Relaxed structures from a DFT study of Ru on Mo's site in free-standing monolayer 2H-MoTe2

They can include metastable forms and reference structures, such as a clean host or a free molecule. Learned potentials proposed many of the starting structures, and made any amorphous part.

A slab (Mo35RuTe72, charge +1, net moment 1 μB), relaxed in HSE06:
108
Lattice="21.0747 0 0 -10.5374 18.2512 0 0 0 20" pbc="T T F"
Te 3.517 2.017 8.203
Te 7.026 2.028 8.205
Te 10.527 2.033 8.21
Te 14.027 2.032 8.217
Te 17.517 2.054 8.184
Te 1.742 5.047 8.203
Te -1.771 5.088 8.18
Te 5.261 5.064 8.22
Te 8.773 5.074 8.212
Te 12.281 5.077 8.208
Te 15.79 5.087 8.217
Te -3.519 8.116 8.208
Te 0 8.099 8.225
Te 3.513 8.104 8.214
Te 7.023 8.113 8.207
Te 10.53 8.116 8.213
Te 14.04 8.118 8.21
Te -5.264 11.148 8.212
Te -1.75 11.149 8.211
Te 1.762 11.15 8.209
Te 5.276 11.157 8.214
Te 8.782 11.163 8.221
Te 12.294 11.152 8.206
Te -7.006 14.178 8.213
Te -3.499 14.187 8.207
Te 0.007 14.192 8.211
Te 3.524 14.201 8.225
Te 7.037 14.219 8.204
Te 10.549 14.197 8.204
Te -8.729 17.206 8.189
Te -5.245 17.228 8.214
Te -1.75 17.235 8.211
Te 1.749 17.24 8.208
Te 5.246 17.24 8.18
Te -0.045 1.953 8.315
Te 8.823 17.313 8.315
Mo 7.034 0.006 9.999
Mo 10.537 0.004 10
Mo 17.458 0.059 10
Mo 1.777 3.028 10
Mo 5.267 3.021 10
Mo 8.77 3.044 10
Mo 12.275 3.051 10
Mo 15.787 3.052 10
Mo 19.215 3.103 10
Mo -0.015 6.046 10
Mo -3.509 6.092 10
Mo 3.489 6.07 10
Mo 7.019 6.089 10
Mo 10.53 6.088 10.001
Mo 14.032 6.094 10
Mo -1.765 9.122 10
Mo 1.764 9.123 10
Mo 5.274 9.122 10.001
Mo 8.774 9.128 10.001
Mo 12.286 9.134 10.001
Mo 15.802 9.123 10
Mo -3.506 12.166 10
Mo 0.008 12.162 10
Mo 3.518 12.162 10
Mo 7.025 12.194 10.001
Mo 10.554 12.179 10.001
Mo 14.049 12.156 10
Mo -8.762 15.221 10
Mo -5.252 15.199 10
Mo -1.752 15.205 9.999
Mo 1.755 15.218 10
Mo 5.293 15.24 10
Mo 8.803 15.199 10.001
Ru -10.339 18.136 10
Mo -7.026 18.229 10
Mo 3.507 18.243 10
Te -0.045 1.953 11.685
Te 8.823 17.313 11.686
Te 3.517 2.017 11.797
Te 7.026 2.028 11.794
Te 10.527 2.032 11.79
Te 14.027 2.032 11.783
Te 17.517 2.054 11.816
Te 1.742 5.047 11.796
Te -1.77 5.088 11.82
Te 5.26 5.063 11.78
Te 8.773 5.073 11.789
Te 12.281 5.077 11.792
Te 15.791 5.087 11.783
Te -3.518 8.116 11.792
Te 0 8.099 11.775
Te 3.512 8.103 11.787
Te 7.022 8.113 11.794
Te 10.53 8.116 11.789
Te 14.04 8.118 11.79
Te -5.263 11.149 11.788
Te -1.75 11.149 11.788
Te 1.762 11.15 11.791
Te 5.275 11.157 11.787
Te 8.782 11.163 11.781
Te 12.294 11.152 11.795
Te -7.005 14.179 11.787
Te -3.499 14.187 11.792
Te 0.007 14.192 11.788
Te 3.523 14.201 11.776
Te 7.037 14.219 11.797
Te 10.549 14.197 11.797
Te -8.728 17.207 11.811
Te -5.245 17.228 11.786
Te -1.75 17.235 11.788
Te 1.749 17.24 11.792
Te 5.245 17.24 11.82

A slab (Mo35RuTe72), relaxed in HSE06:
108
Lattice="21.0747 0 0 -10.5374 18.2512 0 0 0 20" pbc="T T F"
Te 7.061 2.028 8.226
Te 10.554 2.029 8.213
Te 14.051 2.022 8.204
Te 17.566 2.002 8.211
Te 3.596 2.077 8.17
Te -1.735 5.027 8.199
Te 1.777 5.079 8.181
Te 5.287 5.101 8.225
Te 8.797 5.079 8.206
Te 12.305 5.072 8.215
Te 15.82 5.056 8.225
Te -3.512 8.097 8.217
Te -0.001 8.087 8.232
Te 3.514 8.121 8.202
Te 7.033 8.125 8.213
Te 10.545 8.12 8.214
Te 14.053 8.114 8.205
Te -1.768 11.147 8.206
Te 1.741 11.146 8.212
Te 5.252 11.146 8.212
Te -5.282 11.162 8.216
Te 8.776 11.157 8.203
Te 12.288 11.173 8.225
Te -7.052 14.236 8.198
Te -3.535 14.208 8.232
Te -0.015 14.187 8.212
Te 3.486 14.18 8.204
Te 6.986 14.167 8.216
Te 10.516 14.21 8.209
Te -1.748 17.235 8.202
Te 1.742 17.228 8.213
Te 5.225 17.219 8.216
Te 8.68 17.178 8.16
Te -5.25 17.252 8.18
Te 0.083 1.914 8.356
Te -8.837 17.365 8.356
Mo 14.027 0.002 10.001
Mo 3.656 0.122 9.999
Mo 12.313 3.039 10
Mo 15.807 3.01 10
Mo 19.306 3.024 10
Mo 1.933 3.105 10
Mo 5.303 3.062 10
Mo 8.814 3.057 10
Mo 0.009 6.028 10
Mo -3.479 6.06 10
Mo 3.498 6.115 9.999
Mo 7.054 6.105 9.999
Mo 10.547 6.089 9.999
Mo 14.06 6.091 9.999
Mo -1.766 9.124 9.999
Mo 1.767 9.122 9.999
Mo 5.263 9.125 9.999
Mo 8.788 9.144 9.999
Mo 12.304 9.131 9.999
Mo 15.798 9.122 9.999
Mo 7.015 12.146 10
Mo -7.029 12.21 9.999
Mo -3.52 12.16 9.999
Mo -0.018 12.158 9.999
Mo 3.495 12.164 10
Mo 10.509 12.185 9.999
Mo -5.314 15.247 9.999
Mo -1.754 15.221 9.999
Mo 1.744 15.196 10
Mo 5.23 15.188 10.001
Mo 8.732 15.218 10
Mo 12.269 15.207 9.999
Ru 10.233 18.073 9.999
Mo -3.493 18.224 9.999
Mo -0.003 18.247 10
Mo 7.008 18.203 10.001
Te 0.083 1.913 11.642
Te -8.837 17.365 11.642
Te 7.061 2.028 11.773
Te 10.553 2.029 11.787
Te 14.05 2.022 11.797
Te 17.566 2.003 11.79
Te 3.596 2.076 11.829
Te -1.735 5.028 11.801
Te 1.777 5.079 11.819
Te 5.287 5.101 11.773
Te 8.797 5.079 11.792
Te 12.305 5.073 11.784
Te 15.82 5.057 11.775
Te -3.512 8.098 11.781
Te -0.001 8.087 11.766
Te 3.514 8.121 11.797
Te 7.034 8.125 11.786
Te 10.546 8.12 11.784
Te 14.053 8.114 11.793
Te -1.769 11.147 11.792
Te 1.74 11.146 11.787
Te 5.252 11.145 11.788
Te -5.282 11.162 11.781
Te 8.776 11.156 11.796
Te 12.288 11.173 11.773
Te -7.052 14.235 11.8
Te -3.535 14.207 11.766
Te -0.015 14.186 11.787
Te 3.485 14.18 11.796
Te 6.987 14.167 11.785
Te 10.517 14.21 11.79
Te -1.748 17.234 11.797
Te 1.741 17.227 11.788
Te 5.225 17.219 11.786
Te 8.681 17.178 11.84
Te -5.25 17.251 11.819

A slab (Mo35RuTe72, charge -1, net moment 3 μB), relaxed in HSE06:
108
Lattice="21.0747 0 0 -10.5374 18.2512 0 0 0 20" pbc="T T F"
Te 1.752 5.159 8.123
Te -5.205 17.181 8.127
Te 7.011 2.008 8.221
Te 10.532 2.028 8.213
Te 14.038 2.031 8.21
Te 17.553 2.035 8.204
Te -1.744 5.085 8.204
Te 5.25 5.072 8.219
Te 8.766 5.065 8.223
Te 12.286 5.074 8.214
Te 15.81 5.073 8.228
Te -3.509 8.115 8.209
Te -0.002 8.131 8.224
Te 3.519 8.129 8.218
Te 7.025 8.115 8.21
Te 10.535 8.118 8.221
Te 14.048 8.113 8.211
Te -5.254 11.14 8.215
Te -1.744 11.154 8.205
Te 1.758 11.16 8.208
Te 5.266 11.157 8.217
Te 8.781 11.159 8.21
Te 12.302 11.171 8.228
Te -6.967 14.175 8.164
Te -3.49 14.179 8.226
Te 0.008 14.19 8.21
Te 3.497 14.19 8.206
Te 6.991 14.179 8.202
Te 10.529 14.223 8.244
Te -1.744 17.232 8.217
Te 1.749 17.234 8.21
Te 5.244 17.234 8.228
Te 8.697 17.204 8.166
Te 0.026 1.979 8.338
Te 3.471 2.003 8.278
Te -8.855 17.284 8.379
Mo 10.545 0.002 10.001
Mo 14.024 0.007 10
Mo 17.551 0.006 9.999
Mo 8.776 3.025 10.001
Mo 12.288 3.046 10
Mo 15.796 3.028 9.999
Mo 5.282 3.053 10.001
Mo 19.268 3.086 9.999
Mo 1.764 3.283 10
Mo -3.492 6.099 10
Mo 0.022 6.096 10
Mo 3.48 6.1 10
Mo 7.008 6.097 10.001
Mo 10.531 6.084 10.001
Mo 14.041 6.091 10
Mo -1.764 9.142 10.001
Mo 1.762 9.148 10.001
Mo 5.279 9.133 10.001
Mo 8.773 9.133 10.002
Mo 12.301 9.13 10.001
Mo 15.808 9.113 10.001
Mo -3.491 12.144 10.001
Mo -6.987 12.18 10.002
Mo 0.006 12.166 10.001
Mo 3.503 12.173 10.001
Mo 7.023 12.168 10.001
Mo 10.522 12.165 10.001
Mo -8.667 15.099 10.001
Mo -5.249 15.205 10.001
Mo -1.731 15.203 10.001
Mo 1.756 15.206 10.001
Mo 5.244 15.185 10
Mo 8.695 15.235 10
Mo -6.818 18.14 10.001
Mo -3.52 18.21 10.001
Ru 10.248 18.164 9.999
Te -8.857 17.285 11.622
Te 0.026 1.979 11.66
Te 3.47 2.003 11.723
Te 7.011 2.008 11.781
Te 10.533 2.029 11.789
Te 14.039 2.031 11.79
Te 17.554 2.035 11.795
Te -1.744 5.084 11.795
Te 5.249 5.072 11.782
Te 8.766 5.065 11.779
Te 12.287 5.073 11.787
Te 15.811 5.072 11.771
Te -3.509 8.114 11.792
Te -0.002 8.13 11.777
Te 3.518 8.129 11.784
Te 7.025 8.115 11.793
Te 10.536 8.117 11.782
Te 14.048 8.112 11.791
Te -5.253 11.14 11.787
Te -1.744 11.153 11.797
Te 1.758 11.16 11.794
Te 5.266 11.157 11.785
Te 8.781 11.159 11.793
Te 12.302 11.171 11.775
Te -6.967 14.175 11.838
Te -3.49 14.179 11.777
Te 0.009 14.19 11.792
Te 3.498 14.191 11.796
Te 6.991 14.18 11.799
Te 10.529 14.224 11.758
Te -1.744 17.232 11.785
Te 1.75 17.234 11.791
Te 5.244 17.234 11.772
Te 8.697 17.205 11.834
Te 1.751 5.159 11.877
Te -5.206 17.181 11.875

A slab (Mo35RuTe72, charge -1, net moment 1 μB), relaxed in HSE06:
108
Lattice="21.0747 0 0 -10.5374 18.2512 0 0 0 20" pbc="T T F"
Te -1.742 5.132 8.146
Te 3.527 2.042 8.219
Te 7.035 2.018 8.226
Te 10.548 2.028 8.21
Te 14.062 2.024 8.203
Te 1.747 5.122 8.161
Te 5.257 5.083 8.225
Te 8.781 5.067 8.214
Te 12.307 5.066 8.223
Te 15.834 5.065 8.228
Te -3.517 8.132 8.218
Te 0 8.131 8.23
Te 3.512 8.128 8.206
Te 7.026 8.114 8.216
Te 10.542 8.108 8.214
Te 14.054 8.111 8.206
Te 5.257 11.147 8.21
Te 8.778 11.145 8.205
Te -5.271 11.163 8.21
Te -1.759 11.167 8.202
Te 1.748 11.163 8.211
Te 12.296 11.16 8.231
Te -7.026 14.212 8.198
Te -3.516 14.201 8.231
Te -0.004 14.195 8.208
Te 3.492 14.182 8.201
Te 7.001 14.17 8.232
Te 10.536 14.187 8.203
Te -5.221 17.219 8.153
Te -1.74 17.236 8.206
Te 1.753 17.233 8.22
Te 5.228 17.209 8.197
Te 8.695 17.164 8.154
Te 17.596 1.993 8.258
Te -8.823 17.308 8.344
Te 0.004 1.915 8.392
Mo 10.539 0.003 10
Mo 14.051 0.001 10
Mo 8.8 3.039 10
Mo 12.309 3.027 10
Mo 15.797 3.025 10
Mo 5.286 3.054 10
Mo -1.782 3.222 10
Mo 1.831 3.191 10
Mo -3.472 6.104 10
Mo -0.005 6.084 10
Mo 3.48 6.118 10
Mo 7.029 6.092 10
Mo 10.538 6.081 10
Mo 14.068 6.094 10
Mo 1.771 9.147 10
Mo 5.264 9.128 10
Mo 8.787 9.129 10
Mo 12.301 9.115 10
Mo 15.791 9.139 10
Mo -1.765 9.159 10
Mo 7.016 12.133 10
Mo -7.007 12.194 10
Mo -3.51 12.159 10
Mo -0.01 12.174 10
Mo 3.503 12.171 10
Mo 10.514 12.17 10
Mo -5.285 15.234 10
Mo -1.741 15.218 10
Mo 1.751 15.193 10
Mo 5.22 15.198 10
Mo 8.778 15.196 10
Mo 12.294 15.16 10
Ru 10.283 18.007 10
Mo 7.003 18.125 10
Mo -6.851 18.245 10
Mo -3.498 18.214 10
Te 0.005 1.916 11.609
Te 17.596 1.993 11.742
Te -8.822 17.308 11.656
Te 3.527 2.042 11.781
Te 7.035 2.019 11.774
Te 10.548 2.028 11.79
Te 14.062 2.024 11.796
Te 1.747 5.122 11.839
Te 5.257 5.083 11.774
Te 8.781 5.067 11.785
Te 12.307 5.066 11.777
Te 15.834 5.065 11.772
Te -3.517 8.132 11.782
Te 0 8.131 11.769
Te 3.512 8.128 11.794
Te 7.026 8.114 11.784
Te 10.542 8.108 11.785
Te 14.054 8.111 11.793
Te 5.257 11.147 11.79
Te 8.778 11.145 11.794
Te -5.271 11.164 11.79
Te -1.759 11.167 11.798
Te 1.748 11.163 11.789
Te 12.296 11.16 11.768
Te -7.026 14.212 11.801
Te -3.516 14.2 11.769
Te -0.004 14.195 11.792
Te 3.492 14.182 11.799
Te 7.001 14.17 11.767
Te 10.536 14.187 11.796
Te -5.221 17.219 11.846
Te -1.74 17.236 11.793
Te 1.753 17.233 11.779
Te 5.228 17.208 11.802
Te 8.694 17.163 11.846
Te -1.742 5.133 11.854

A slab (Mo35RuTe72, charge -2), relaxed in HSE06:
108
Lattice="21.0747 0 0 -10.5374 18.2512 0 0 0 20" pbc="T T F"
Te -1.737 5.153 8.097
Te 8.676 17.134 8.132
Te 7.036 2.022 8.236
Te 10.554 2.027 8.216
Te 14.078 2.014 8.198
Te 3.537 2.06 8.175
Te 1.744 5.08 8.192
Te 5.259 5.086 8.234
Te 8.793 5.066 8.21
Te 12.327 5.058 8.228
Te -3.507 8.147 8.213
Te 0.001 8.121 8.243
Te 3.505 8.119 8.199
Te 7.029 8.109 8.223
Te 10.552 8.102 8.219
Te 14.069 8.104 8.205
Te 5.251 11.136 8.213
Te 8.78 11.139 8.203
Te -5.267 11.168 8.21
Te -1.761 11.175 8.198
Te 1.741 11.16 8.214
Te 12.303 11.158 8.238
Te -7.03 14.214 8.186
Te -3.529 14.215 8.238
Te -0.015 14.196 8.208
Te 3.479 14.171 8.198
Te 6.996 14.162 8.248
Te 10.543 14.179 8.198
Te -5.258 17.247 8.181
Te -1.75 17.238 8.201
Te 1.747 17.229 8.229
Te 5.21 17.187 8.184
Te 17.638 1.952 8.296
Te 15.874 5.053 8.251
Te -0.04 1.904 8.44
Te -8.842 17.32 8.364
Mo 3.65 0.101 10
Mo 5.264 3.046 10.001
Mo 8.807 3.049 10.001
Mo 12.324 3.016 10.001
Mo 15.814 2.984 10
Mo 1.891 3.105 10.001
Mo -1.811 3.324 10
Mo -3.409 6.136 10
Mo -0.027 6.061 10
Mo 3.476 6.124 10.001
Mo 7.045 6.084 10.001
Mo 10.548 6.071 10
Mo 14.084 6.093 10
Mo -5.277 9.144 10
Mo 1.778 9.145 10
Mo 5.251 9.116 10
Mo 8.795 9.127 10
Mo 12.317 9.107 10
Mo -1.768 9.176 10
Mo 7.015 12.112 10
Mo -6.998 12.205 9.999
Mo -3.509 12.166 10
Mo -0.02 12.177 10
Mo 3.497 12.166 10
Mo 10.512 12.166 9.999
Mo 12.303 15.138 9.999
Mo -5.312 15.242 10
Mo -1.746 15.229 10
Mo 1.741 15.182 10
Mo 5.192 15.193 10
Mo 8.799 15.173 9.999
Mo 6.988 18.049 10
Ru 10.246 17.959 10
Mo -3.498 18.21 10.001
Mo -0.013 18.249 10.001
Mo 3.516 18.245 10
Te -0.04 1.904 11.561
Te -8.842 17.32 11.635
Te 17.638 1.952 11.704
Te 15.874 5.053 11.749
Te 7.036 2.022 11.765
Te 10.555 2.027 11.786
Te 14.079 2.014 11.802
Te 3.537 2.059 11.826
Te 1.744 5.08 11.809
Te 5.259 5.086 11.768
Te 8.793 5.066 11.792
Te 12.328 5.058 11.773
Te -3.507 8.147 11.786
Te 0 8.122 11.757
Te 3.505 8.119 11.802
Te 7.029 8.11 11.778
Te 10.553 8.102 11.781
Te 14.069 8.104 11.795
Te 5.251 11.137 11.787
Te 8.78 11.14 11.796
Te -5.267 11.168 11.788
Te -1.762 11.175 11.802
Te 1.741 11.16 11.787
Te 12.303 11.158 11.76
Te -7.03 14.214 11.812
Te -3.53 14.215 11.762
Te -0.015 14.196 11.793
Te 3.479 14.172 11.802
Te 6.997 14.162 11.751
Te 10.543 14.179 11.801
Te -5.258 17.246 11.819
Te -1.75 17.238 11.8
Te 1.748 17.229 11.772
Te 5.21 17.186 11.816
Te -1.737 5.153 11.903
Te 8.676 17.134 11.867

A slab (Mo35RuTe72, charge +2), relaxed in rev-vdW-DF2:
108
Lattice="21.2289 0 0 -10.6145 18.3848 0 0 0 20" pbc="T T F"
Te 0 2.019 8.231
Te 7.082 2.048 8.185
Te 10.614 2.048 8.183
Te 14.147 2.049 8.185
Te 3.553 2.052 8.173
Te 17.676 2.052 8.172
Te -1.77 5.105 8.182
Te 1.77 5.106 8.182
Te 5.315 5.109 8.187
Te 8.848 5.108 8.185
Te 12.381 5.108 8.184
Te 15.914 5.109 8.186
Te -3.543 8.166 8.189
Te 0 8.166 8.192
Te 3.543 8.166 8.189
Te 7.081 8.168 8.182
Te 10.615 8.167 8.185
Te 14.148 8.168 8.182
Te -5.314 11.233 8.19
Te -1.771 11.234 8.188
Te 1.772 11.234 8.188
Te 5.314 11.233 8.189
Te 8.848 11.226 8.185
Te 12.382 11.226 8.185
Te -7.079 14.299 8.183
Te -3.543 14.302 8.191
Te 0 14.302 8.188
Te 3.543 14.302 8.19
Te 7.08 14.299 8.182
Te 10.615 14.281 8.173
Te -8.867 17.376 8.229
Te -5.309 17.366 8.184
Te -1.771 17.37 8.189
Te 1.771 17.37 8.189
Te 5.309 17.366 8.182
Te 8.867 17.376 8.228
Ru 0 -0.001 10
Mo 3.536 0.021 10.001
Mo 7.065 0.009 10
Mo 10.615 0.011 9.999
Mo 14.164 0.009 9.999
Mo 17.692 0.022 10
Mo 1.789 3.055 10.001
Mo 5.308 3.063 10
Mo 8.847 3.067 9.999
Mo 12.381 3.067 9.999
Mo 15.922 3.063 9.999
Mo 19.44 3.054 10
Mo 0 6.109 10
Mo 3.539 6.114 10
Mo 7.08 6.129 9.999
Mo 10.614 6.127 9.999
Mo 14.148 6.129 9.999
Mo 17.69 6.115 10
Mo -1.773 9.187 9.999
Mo 1.773 9.188 9.999
Mo 5.318 9.186 9.999
Mo 8.846 9.188 9.999
Mo 12.383 9.188 9.999
Mo 15.912 9.186 9.999
Mo -3.544 12.256 9.999
Mo 0 12.256 9.999
Mo 3.545 12.256 9.999
Mo 7.09 12.262 9.999
Mo 10.615 12.256 10
Mo 14.139 12.262 10
Mo -5.323 15.329 10
Mo -1.773 15.327 9.999
Mo 1.772 15.327 9.999
Mo 5.324 15.33 9.999
Mo 8.864 15.31 10
Mo 12.365 15.311 10
Te 0 2.019 11.77
Te 7.083 2.048 11.814
Te 10.614 2.048 11.816
Te 14.146 2.048 11.813
Te 3.554 2.052 11.828
Te 17.675 2.052 11.828
Te -1.771 5.106 11.818
Te 1.771 5.106 11.819
Te 5.316 5.109 11.813
Te 8.848 5.108 11.814
Te 12.38 5.108 11.814
Te 15.914 5.109 11.813
Te -3.543 8.166 11.81
Te 0 8.167 11.807
Te 3.543 8.167 11.809
Te 7.081 8.168 11.816
Te 10.614 8.167 11.814
Te 14.148 8.168 11.816
Te -5.314 11.233 11.809
Te -1.771 11.234 11.81
Te 1.772 11.234 11.81
Te 5.314 11.234 11.809
Te 8.847 11.226 11.813
Te 12.382 11.226 11.814
Te -7.079 14.299 11.817
Te -3.542 14.301 11.808
Te 0 14.302 11.81
Te 3.543 14.302 11.807
Te 7.079 14.299 11.817
Te 10.615 14.281 11.827
Te -8.867 17.375 11.773
Te -5.308 17.365 11.817
Te -1.77 17.37 11.809
Te 1.771 17.37 11.809
Te 5.308 17.366 11.816
Te 8.867 17.375 11.771

A slab (Mo35RuTe72, charge +1, net moment 1 μB), relaxed in rev-vdW-DF2:
108
Lattice="21.2289 0 0 -10.6145 18.3848 0 0 0 20" pbc="T T F"
Te 7.092 2.046 8.195
Te 10.62 2.046 8.187
Te 14.148 2.043 8.184
Te 17.682 2.034 8.179
Te 3.578 2.066 8.158
Te -1.758 5.085 8.181
Te 1.778 5.118 8.162
Te 5.318 5.119 8.194
Te 8.852 5.111 8.186
Te 12.386 5.109 8.189
Te 15.924 5.101 8.195
Te -3.541 8.161 8.191
Te -0.002 8.159 8.201
Te 3.542 8.171 8.188
Te 7.082 8.174 8.187
Te 10.617 8.172 8.189
Te 14.151 8.17 8.184
Te -5.318 11.237 8.191
Te -1.777 11.231 8.187
Te 1.763 11.231 8.189
Te 5.302 11.23 8.19
Te 8.843 11.231 8.184
Te 12.38 11.24 8.195
Te -7.09 14.32 8.181
Te -3.55 14.304 8.201
Te -0.007 14.296 8.189
Te 3.527 14.293 8.188
Te 7.06 14.286 8.189
Te 10.603 14.297 8.179
Te 8.807 17.341 8.179
Te -5.293 17.365 8.162
Te -1.767 17.366 8.188
Te 1.762 17.361 8.19
Te 5.287 17.356 8.189
Te 0.041 1.982 8.281
Te -8.878 17.429 8.282
Mo 10.613 0.005 10
Mo 14.146 0.005 10
Mo 3.632 0.064 10
Mo 15.92 3.046 10
Mo 19.435 3.05 10
Mo 1.871 3.113 10
Mo 5.318 3.071 10
Mo 8.859 3.071 10
Mo 12.389 3.064 10
Mo -3.522 6.111 10
Mo 0.01 6.093 10
Mo 3.529 6.129 10
Mo 7.089 6.136 10
Mo 10.617 6.13 10
Mo 14.154 6.131 10
Mo -1.778 9.188 10
Mo 1.775 9.189 10
Mo 5.311 9.189 10
Mo 8.848 9.197 10
Mo 12.386 9.192 10
Mo 15.913 9.188 10
Mo 7.077 12.248 10
Mo -7.083 12.28 10
Mo -3.546 12.251 10
Mo -0.008 12.252 10
Mo 3.533 12.254 10
Mo 10.598 12.265 10
Mo -5.333 15.347 10
Mo -1.769 15.328 10
Mo 1.764 15.317 10
Mo 5.297 15.315 10
Mo 8.833 15.325 10
Mo 12.359 15.306 10
Ru 10.452 18.292 9.999
Mo -3.542 18.376 10
Mo 7.073 18.371 10
Te 0.04 1.982 11.719
Te -8.878 17.429 11.718
Te 7.092 2.046 11.805
Te 10.62 2.046 11.813
Te 14.148 2.043 11.816
Te 17.682 2.034 11.82
Te 3.578 2.066 11.842
Te -1.759 5.085 11.818
Te 1.778 5.118 11.838
Te 5.318 5.119 11.806
Te 8.852 5.111 11.814
Te 12.386 5.109 11.811
Te 15.924 5.101 11.804
Te -3.542 8.161 11.808
Te -0.002 8.159 11.799
Te 3.542 8.171 11.813
Te 7.082 8.174 11.813
Te 10.617 8.172 11.811
Te 14.151 8.17 11.815
Te -5.318 11.237 11.808
Te -1.777 11.231 11.813
Te 1.763 11.231 11.811
Te 5.302 11.23 11.811
Te 8.843 11.231 11.816
Te 12.38 11.24 11.804
Te -7.09 14.32 11.819
Te -3.55 14.304 11.799
Te -0.007 14.296 11.811
Te 3.527 14.293 11.813
Te 7.06 14.286 11.811
Te 10.603 14.297 11.82
Te 8.808 17.342 11.82
Te -5.293 17.365 11.838
Te -1.767 17.366 11.812
Te 1.762 17.362 11.81
Te 5.287 17.356 11.811

A slab (Mo35RuTe72), relaxed in rev-vdW-DF2:
108
Lattice="21.2289 0 0 -10.6145 18.3848 0 0 0 20" pbc="T T F"
Te 3.616 2.088 8.144
Te 8.755 17.311 8.132
Te 7.106 2.042 8.204
Te 10.627 2.043 8.191
Te 14.151 2.037 8.181
Te 17.692 2.017 8.185
Te -1.748 5.064 8.178
Te 1.788 5.117 8.154
Te 5.321 5.133 8.204
Te 8.857 5.114 8.184
Te 12.392 5.109 8.193
Te 15.933 5.092 8.203
Te -0.001 8.148 8.21
Te -3.539 8.155 8.195
Te 3.54 8.179 8.181
Te 7.083 8.182 8.191
Te 10.62 8.177 8.193
Te 14.154 8.172 8.185
Te -5.322 11.242 8.195
Te -1.781 11.228 8.185
Te 1.755 11.228 8.19
Te 5.293 11.229 8.189
Te 8.84 11.237 8.181
Te 12.377 11.253 8.203
Te -7.103 14.339 8.178
Te -3.559 14.31 8.211
Te -0.013 14.29 8.189
Te 3.515 14.286 8.183
Te 7.044 14.275 8.194
Te 10.593 14.313 8.185
Te 5.27 17.347 8.193
Te -5.289 17.375 8.154
Te -1.761 17.361 8.181
Te 1.757 17.354 8.189
Te 0.08 1.941 8.332
Te -8.893 17.484 8.332
Mo 14.132 0.003 10
Mo 3.689 0.116 10
Mo 15.922 3.03 10
Mo 19.439 3.043 10
Mo 1.944 3.137 10
Mo 5.335 3.08 10
Mo 8.874 3.078 10
Mo 12.4 3.061 10
Mo -3.506 6.103 10
Mo 0.013 6.073 10
Mo 7.103 6.146 10
Mo 10.621 6.132 10
Mo 14.16 6.133 10
Mo 3.518 6.156 10
Mo -1.78 9.19 10
Mo 1.78 9.191 10
Mo 5.302 9.194 10
Mo 8.851 9.208 10
Mo 12.392 9.196 10
Mo 15.914 9.188 10
Mo -3.546 12.248 10
Mo -0.016 12.247 10
Mo 7.069 12.237 10
Mo -7.082 12.297 10
Mo 3.523 12.254 10
Mo 10.585 12.274 10
Mo -1.765 15.331 10
Mo 1.759 15.309 10
Mo 5.275 15.302 10
Mo 8.804 15.337 10
Mo 12.355 15.313 10
Mo -5.349 15.36 10
Ru 10.315 18.212 10
Mo 7.07 18.34 10
Mo -3.524 18.354 10
Mo -0.001 18.38 10
Te 0.08 1.941 11.668
Te -8.893 17.484 11.668
Te 7.106 2.042 11.796
Te 10.627 2.043 11.809
Te 14.151 2.037 11.819
Te 17.692 2.017 11.815
Te -1.748 5.064 11.822
Te 1.788 5.117 11.846
Te 5.321 5.133 11.796
Te 8.857 5.114 11.815
Te 12.392 5.109 11.807
Te 15.933 5.092 11.797
Te -0.001 8.148 11.789
Te -3.539 8.155 11.805
Te 3.54 8.179 11.819
Te 7.083 8.182 11.809
Te 10.62 8.177 11.807
Te 14.154 8.172 11.815
Te -5.322 11.242 11.805
Te -1.781 11.228 11.815
Te 1.755 11.228 11.81
Te 5.293 11.229 11.811
Te 8.84 11.237 11.819
Te 12.377 11.253 11.797
Te -7.103 14.339 11.822
Te -3.559 14.31 11.789
Te -0.013 14.29 11.81
Te 3.515 14.286 11.817
Te 7.044 14.275 11.806
Te 10.593 14.313 11.815
Te 5.27 17.347 11.806
Te -5.289 17.375 11.846
Te -1.761 17.361 11.819
Te 1.757 17.354 11.811
Te 3.616 2.088 11.856
Te 8.755 17.311 11.868
